Relaxed point defects in Co21Al2B6 (Fm-3m)

Each is one defect in a periodic cell, named by the atoms that it adds and removes. Nearby atoms may have rearranged, and its site needn't be the most stable one. Unless it was free, the lattice is the bulk crystal's, which may come from another functional.

Au in place of one B atom (Al8AuB23Co84, net moment 109.5 μB), relaxed in r2SCAN:
116
Lattice="0 0 -10.3853 10.3853 0 0 0 -10.3853 0" pbc="T T T"
Co 6.468 -9.161 -9.161
Co 6.468 -1.224 -9.161
Co 1.2 -6.383 -9.15
Co 9.139 -6.392 -9.143
Co 1.2 -4.002 -9.15
Co 9.139 -3.993 -9.143
Co 4.121 -8.985 -8.985
Co 4.121 -1.4 -8.985
Co 10.316 -8.592 -8.592
Co 5.238 -6.925 -8.596
Co 3.43 -5.193 -8.613
Co 6.965 -5.193 -8.598
Co 5.238 -3.46 -8.596
Co 10.316 -1.793 -8.592
Co 8.644 0 -8.617
Co 1.598 0 -8.381
B 10.363 -5.193 -8.015
B 5.26 0 -7.994
Al 7.787 -7.769 -7.769
Al 7.787 -2.616 -7.769
Al 2.54 -7.717 -7.717
Al 2.54 -2.668 -7.717
B 5.188 -5.193 -7.47
B 10.292 0 -7.402
Co 10.375 -6.954 -6.954
Co 1.786 -5.193 -6.964
Co 10.375 -3.431 -6.954
Co 3.447 0 -6.966
Co 6.999 0 -6.959
Co 5.238 -8.596 -6.925
Co 8.6 -5.193 -6.947
Co 5.238 -1.789 -6.925
Co 1.2 -9.15 -6.383
Co 9.139 -9.143 -6.392
Co 3.98 -6.405 -6.405
Co 6.423 -6.41 -6.41
Co 3.98 -3.98 -6.405
Co 6.423 -3.976 -6.41
Co 1.2 -1.235 -6.383
Co 9.139 -1.242 -6.392
Co 3.43 -8.613 -5.193
Co 6.965 -8.598 -5.193
B 10.363 -8.015 -5.193
B 5.188 -7.47 -5.193
Co 1.786 -6.964 -5.193
Co 8.6 -6.947 -5.193
Co 0.027 -5.193 -5.193
B 2.877 -5.193 -5.193
B 7.506 -5.193 -5.193
Co 1.786 -3.421 -5.193
Co 8.6 -3.438 -5.193
B 5.188 -2.915 -5.193
B 10.363 -2.37 -5.193
Co 3.43 -1.772 -5.193
Co 6.965 -1.788 -5.193
B 2.339 0 -5.193
Co 5.205 0 -5.193
B 8.055 0 -5.193
Co 1.2 -9.15 -4.002
Co 9.139 -9.143 -3.993
Co 3.98 -6.405 -3.98
Co 6.423 -6.41 -3.976
Co 3.98 -3.98 -3.98
Co 6.423 -3.976 -3.976
Co 1.2 -1.235 -4.002
Co 9.139 -1.242 -3.993
Co 5.238 -8.596 -3.46
Co 5.238 -1.789 -3.46
Co 10.375 -6.954 -3.431
Co 1.786 -5.193 -3.421
Co 8.6 -5.193 -3.438
Co 10.375 -3.431 -3.431
Co 3.447 0 -3.419
Co 6.999 0 -3.427
B 10.292 0 -2.984
B 5.188 -5.193 -2.915
Al 2.54 -7.717 -2.668
Al 2.54 -2.668 -2.668
Al 7.787 -7.769 -2.616
Al 7.787 -2.616 -2.616
B 10.363 -5.193 -2.37
B 5.26 0 -2.391
Co 1.598 0 -2.004
Co 10.316 -8.592 -1.793
Co 5.238 -6.925 -1.789
Co 3.43 -5.193 -1.772
Co 6.965 -5.193 -1.788
Co 5.238 -3.46 -1.789
Co 10.316 -1.793 -1.793
Co 8.644 0 -1.768
Co 4.121 -8.985 -1.4
Co 4.121 -1.4 -1.4
Co 6.468 -9.161 -1.224
Co 1.2 -6.383 -1.235
Co 9.139 -6.392 -1.242
Co 1.2 -4.002 -1.235
Co 9.139 -3.993 -1.242
Co 6.468 -1.224 -1.224
Co 8.644 -8.617 0
Co 1.598 -8.381 0
B 5.26 -7.994 0
B 10.292 -7.402 0
Co 3.447 -6.966 0
Co 6.999 -6.959 0
B 2.339 -5.193 0
Co 5.205 -5.193 0
B 8.055 -5.193 0
Co 3.447 -3.419 0
Co 6.999 -3.427 0
B 10.292 -2.984 0
B 5.26 -2.391 0
Co 1.598 -2.004 0
Co 8.644 -1.768 0
Co 0.108 0 0
Au 2.837 0 0
B 7.548 0 0

Cr in place of one Co atom (Al8B24Co83Cr, net moment 99.7 μB), relaxed in r2SCAN:
116
Lattice="0 0 -10.3853 10.3853 0 0 0 -10.3853 0" pbc="T T T"
Cr 0.003 -10.384 -10.384
Co 3.973 -9.166 -9.167
Co 6.416 -9.166 -9.167
Co 1.22 -6.413 -9.167
Co 9.17 -6.413 -9.167
Co 1.22 -3.97 -9.167
Co 9.17 -3.97 -9.167
Co 3.973 -1.216 -9.167
Co 6.416 -1.217 -9.167
Co 1.797 -10.384 -8.59
Co 8.593 -10.384 -8.59
Co 0.003 -8.59 -8.59
Co 5.195 -6.968 -8.608
Co 3.418 -5.192 -8.608
Co 6.972 -5.192 -8.609
Co 5.195 -3.414 -8.609
Co 0.002 -1.793 -8.59
B 5.195 -10.384 -8.059
B 0.002 -5.191 -8.059
Al 2.594 -7.792 -7.793
Al 7.796 -7.792 -7.793
Al 2.594 -2.59 -7.793
Al 7.796 -2.59 -7.793
B 0.002 -10.384 -7.55
B 5.195 -5.191 -7.518
Co 5.195 -8.608 -6.969
Co 0.002 -6.959 -6.96
Co 1.778 -5.192 -6.969
Co 8.611 -5.192 -6.969
Co 0.002 -3.423 -6.96
Co 5.195 -1.775 -6.969
Co 3.427 0.001 -6.96
Co 6.963 0.001 -6.96
Co 1.22 -9.166 -6.413
Co 9.17 -9.166 -6.413
Co 3.972 -6.414 -6.414
Co 6.417 -6.414 -6.415
Co 3.972 -3.969 -6.414
Co 6.417 -3.969 -6.415
Co 1.22 -1.216 -6.413
Co 9.17 -1.216 -6.413
B 2.328 -10.384 -5.192
B 8.062 -10.384 -5.192
Co 3.418 -8.608 -5.192
Co 6.972 -8.608 -5.192
B 0.002 -8.059 -5.192
B 5.195 -7.518 -5.192
Co 1.778 -6.968 -5.192
Co 8.611 -6.969 -5.192
Co 0.002 -5.192 -5.192
B 2.868 -5.191 -5.192
B 7.52 -5.191 -5.192
Co 1.778 -3.414 -5.192
Co 8.611 -3.414 -5.192
B 5.195 -2.866 -5.192
B 0.002 -2.324 -5.192
Co 3.418 -1.775 -5.192
Co 6.972 -1.775 -5.192
Co 5.194 0.001 -5.192
Co 1.22 -9.166 -3.97
Co 9.17 -9.166 -3.97
Co 3.972 -6.414 -3.969
Co 6.417 -6.414 -3.969
Co 3.972 -3.969 -3.969
Co 6.417 -3.969 -3.969
Co 1.22 -1.217 -3.97
Co 9.17 -1.216 -3.97
Co 5.195 -8.608 -3.415
Co 0.002 -6.96 -3.424
Co 1.778 -5.192 -3.415
Co 8.611 -5.192 -3.415
Co 0.002 -3.423 -3.424
Co 5.195 -1.775 -3.415
Co 3.427 0.001 -3.424
Co 6.963 0.001 -3.424
B 5.195 -5.191 -2.866
B 0.002 -10.384 -2.834
Al 2.594 -7.792 -2.591
Al 7.796 -7.792 -2.591
Al 2.594 -2.59 -2.591
Al 7.796 -2.591 -2.591
B 5.195 -10.384 -2.324
B 0.002 -5.191 -2.325
Co 1.797 -10.384 -1.794
Co 8.593 -10.384 -1.794
Co 0.003 -8.59 -1.794
Co 5.195 -6.968 -1.775
Co 3.418 -5.192 -1.776
Co 6.972 -5.192 -1.775
Co 5.195 -3.414 -1.775
Co 0.002 -1.793 -1.794
Co 3.973 -9.166 -1.217
Co 6.416 -9.166 -1.217
Co 1.22 -6.413 -1.217
Co 9.17 -6.413 -1.217
Co 1.22 -3.97 -1.217
Co 9.17 -3.97 -1.217
Co 3.973 -1.216 -1.217
Co 6.416 -1.216 -1.217
B 2.837 -10.384 0.001
B 7.553 -10.384 0.001
Co 1.797 -8.589 0.001
Co 8.593 -8.59 0.001
B 5.195 -8.059 0.001
B 0.002 -7.549 0.001
Co 3.427 -6.959 0.001
Co 6.963 -6.96 0.001
B 2.328 -5.191 0.001
Co 5.194 -5.192 0.001
B 8.062 -5.191 0.001
Co 3.427 -3.423 0.001
Co 6.963 -3.423 0.001
B 0.002 -2.833 0.001
B 5.195 -2.324 0.001
Co 1.797 -1.793 0.001
Co 8.593 -1.793 0.001

Cr in place of one Al atom (Al7B24Co84Cr, net moment 105.2 μB), relaxed in r2SCAN:
116
Lattice="0 0 -10.3853 10.3853 0 0 0 -10.3853 0" pbc="T T T"
B 7.514 -10.384 -10.384
Co 1.773 -8.612 -10.38
Co 8.609 -8.61 -10.383
Co 3.42 -6.966 -10.38
Co 6.969 -6.968 -10.383
B 8.064 -5.194 -10.384
Co 3.417 -3.416 -10.383
B 0.001 -2.871 -10.384
B 5.191 -2.321 -10.384
Co 1.775 -1.777 -10.383
Co 6.402 -9.164 -9.164
Co 9.176 -6.414 -9.164
Co 1.221 -3.984 -9.164
Co 9.163 -3.97 -9.161
Co 3.971 -1.209 -9.164
Co 6.415 -1.222 -9.161
Co 3.941 -9.134 -9.134
Co 1.251 -6.444 -9.134
Co 1.773 -10.38 -8.612
Co 8.609 -10.383 -8.61
Co 0.005 -8.612 -8.612
Co 5.187 -6.966 -8.612
Co 3.42 -5.198 -8.612
Co 6.969 -5.194 -8.61
Co 5.191 -3.416 -8.61
Co 0.002 -1.777 -8.61
B -0.001 -5.192 -8.059
B 5.194 -0.001 -8.059
Cr 2.596 -7.789 -7.789
Al 7.789 -7.789 -7.789
Al 2.596 -2.596 -7.789
Al 7.789 -2.596 -7.789
B 5.194 -5.192 -7.519
B -0.001 -0.001 -7.519
Co 3.42 -10.38 -6.966
Co 6.969 -10.383 -6.968
Co 5.187 -8.612 -6.966
Co 0.005 -6.966 -6.966
Co 1.773 -5.198 -6.966
Co 8.609 -5.194 -6.968
Co 0.002 -3.416 -6.968
Co 5.191 -1.777 -6.968
Co 9.176 -9.164 -6.414
Co 1.251 -9.134 -6.444
Co 3.941 -6.444 -6.444
Co 6.402 -6.414 -6.414
Co 3.971 -3.984 -6.414
Co 6.415 -3.97 -6.417
Co 1.221 -1.209 -6.414
Co 9.163 -1.222 -6.417
B 8.064 -10.384 -5.194
Co 3.42 -8.612 -5.198
Co 6.969 -8.61 -5.194
B -0.001 -8.059 -5.192
B 5.194 -7.519 -5.192
Co 1.773 -6.966 -5.198
Co 8.609 -6.968 -5.194
B 2.866 -5.192 -5.192
B 7.514 -5.194 -5.194
Co 10.383 -5.19 -5.19
Co 1.775 -3.416 -5.194
Co 8.609 -3.416 -5.192
B 5.191 -2.871 -5.194
B 0.001 -2.321 -5.194
Co 3.417 -1.777 -5.194
Co 6.969 -1.777 -5.192
B 2.327 -0.001 -5.192
Co 5.195 -0.003 -5.19
Co 1.221 -9.164 -3.984
Co 9.163 -9.161 -3.97
Co 3.971 -6.414 -3.984
Co 6.415 -6.417 -3.97
Co 3.968 -3.97 -3.97
Co 6.414 -3.971 -3.971
Co 1.225 -1.222 -3.97
Co 9.164 -1.221 -3.971
Co 3.417 -10.383 -3.416
Co 5.191 -8.61 -3.416
Co 0.002 -6.968 -3.416
Co 1.775 -5.194 -3.416
Co 8.609 -5.192 -3.416
Co 0 -3.416 -3.416
Co 5.193 -1.777 -3.416
Co 6.969 0 -3.416
B 0.001 -10.384 -2.871
B 5.191 -5.194 -2.871
Al 2.596 -7.789 -2.596
Al 7.789 -7.789 -2.596
Al 2.596 -2.596 -2.596
Al 7.789 -2.596 -2.596
B 5.191 -10.384 -2.321
B 0.001 -5.194 -2.321
Co 1.775 -10.383 -1.777
Co 0.002 -8.61 -1.777
Co 5.191 -6.968 -1.777
Co 3.417 -5.194 -1.777
Co 6.969 -5.192 -1.777
Co 5.193 -3.416 -1.777
Co 0 -1.777 -1.777
Co 8.609 0 -1.777
Co 3.971 -9.164 -1.209
Co 6.415 -9.161 -1.222
Co 1.221 -6.414 -1.209
Co 9.163 -6.417 -1.222
Co 1.225 -3.97 -1.222
Co 9.164 -3.971 -1.221
Co 3.968 -1.222 -1.222
Co 6.414 -1.221 -1.221
B 5.194 -8.059 -0.001
B -0.001 -7.519 -0.001
B 2.327 -5.192 -0.001
Co 5.195 -5.19 -0.003
Co 6.969 -3.416 0
Co 8.609 -1.777 0
B 2.866 -0.001 -0.001
Co 10.383 -0.003 -0.003

Cr in place of one B atom (Al8B23Co84Cr, net moment 104.5 μB), relaxed in r2SCAN:
116
Lattice="0 0 -10.3853 10.3853 0 0 0 -10.3853 0" pbc="T T T"
Co 6.43 -9.161 -9.161
Co 1.21 -6.393 -9.156
Co 9.157 -6.404 -9.16
Co 1.21 -3.99 -9.155
Co 9.157 -3.979 -9.16
Co 6.43 -1.222 -9.161
Co 4.012 -9.124 -9.125
Co 4.012 -1.258 -9.125
Co 8.616 -10.384 -8.62
Co 10.38 -8.602 -8.602
Co 5.22 -6.953 -8.602
Co 3.423 -5.191 -8.607
Co 6.97 -5.191 -8.604
Co 5.22 -3.43 -8.602
Co 10.38 -1.781 -8.602
Co 1.739 -10.384 -8.446
B 5.213 -10.384 -8.053
B 10.37 -5.191 -8.03
Al 2.582 -7.771 -7.771
Al 7.799 -7.787 -7.788
Al 2.582 -2.612 -7.771
Al 7.799 -2.596 -7.788
B 10.339 -10.384 -7.503
B 5.191 -5.191 -7.503
Co 6.98 -10.384 -6.969
Co 5.22 -8.602 -6.953
Co 10.379 -6.965 -6.966
Co 1.781 -5.191 -6.966
Co 8.604 -5.191 -6.96
Co 10.379 -3.418 -6.965
Co 5.22 -1.781 -6.953
Co 3.455 -10.384 -6.936
Co 1.21 -9.155 -6.393
Co 9.157 -9.159 -6.404
Co 3.976 -6.411 -6.412
Co 6.419 -6.414 -6.414
Co 3.976 -3.972 -6.412
Co 6.419 -3.969 -6.414
Co 1.21 -1.228 -6.393
Co 9.157 -1.224 -6.404
B 2.336 -10.384 -5.192
Co 5.214 -10.384 -5.192
B 8.058 -10.384 -5.192
Co 3.423 -8.607 -5.192
Co 6.97 -8.603 -5.192
B 10.37 -8.03 -5.192
B 5.191 -7.503 -5.192
Co 1.781 -6.966 -5.192
Co 8.604 -6.96 -5.192
Co 0.01 -5.191 -5.192
B 2.873 -5.191 -5.192
B 7.514 -5.191 -5.192
Co 1.781 -3.417 -5.192
Co 8.604 -3.423 -5.192
B 5.191 -2.88 -5.192
B 10.37 -2.353 -5.192
Co 3.423 -1.776 -5.192
Co 6.97 -1.779 -5.192
Co 1.21 -9.155 -3.99
Co 9.157 -9.159 -3.979
Co 3.976 -6.411 -3.972
Co 6.419 -6.414 -3.969
Co 3.976 -3.971 -3.972
Co 6.419 -3.969 -3.969
Co 1.21 -1.228 -3.99
Co 9.157 -1.224 -3.979
Co 3.455 -10.384 -3.448
Co 6.98 -10.384 -3.415
Co 5.22 -8.602 -3.431
Co 10.379 -6.965 -3.418
Co 1.781 -5.191 -3.417
Co 8.604 -5.191 -3.424
Co 10.379 -3.418 -3.418
Co 5.22 -1.781 -3.431
B 10.339 -10.384 -2.881
B 5.191 -5.191 -2.88
Al 2.582 -7.771 -2.612
Al 7.799 -7.787 -2.596
Al 2.582 -2.612 -2.612
Al 7.799 -2.596 -2.596
B 10.37 -5.191 -2.354
B 5.213 -10.384 -2.331
Co 1.739 -10.384 -1.937
Co 8.616 -10.384 -1.763
Co 10.38 -8.602 -1.782
Co 5.22 -6.953 -1.781
Co 3.423 -5.191 -1.777
Co 6.97 -5.191 -1.78
Co 5.22 -3.43 -1.781
Co 10.38 -1.781 -1.782
Co 4.012 -9.124 -1.259
Co 4.012 -1.258 -1.259
Co 6.43 -9.161 -1.222
Co 1.21 -6.393 -1.228
Co 9.157 -6.404 -1.224
Co 1.21 -3.99 -1.228
Co 9.157 -3.979 -1.224
Co 6.43 -1.222 -1.222
Co 0.104 -10.384 0.001
Cr 2.707 -10.384 0.001
B 7.529 -10.384 0.001
Co 8.616 -8.62 0.001
Co 1.739 -8.446 0.001
B 5.213 -8.053 0.001
B 10.339 -7.502 0.001
Co 6.98 -6.968 0.001
Co 3.456 -6.936 0.001
B 2.336 -5.191 0.001
Co 5.214 -5.191 0.001
B 8.059 -5.191 0.001
Co 3.455 -3.447 0.001
Co 6.98 -3.414 0.001
B 10.339 -2.881 0.001
B 5.213 -2.33 0.001
Co 1.739 -1.937 0.001
Co 8.616 -1.763 0.001
